Relaxed crystal structures

Cr3Mn5As8 (C2/m), relaxed in r2SCAN:
{"group": "C2/m", "cell": {"a": 11.651, "b": 7.402, "c": 8.663, "beta": 132.21}, "sites": [["Cr", "2a", 0, 0, 0], ["Cr", "4h", 0, 0.2483, 0.5], ["Mn", "2b", 0, 0.5, 0], ["Mn", "4f", 0.25, 0.25, 0.5], ["Mn", "4i", 0.2524, 0, 0.9998], ["As", "4i", 0.0425, 0, 0.3327], ["As", "4i", 0.4577, 0, 0.664], ["As", "8j", 0.21, 0.2475, 0.1664]]}
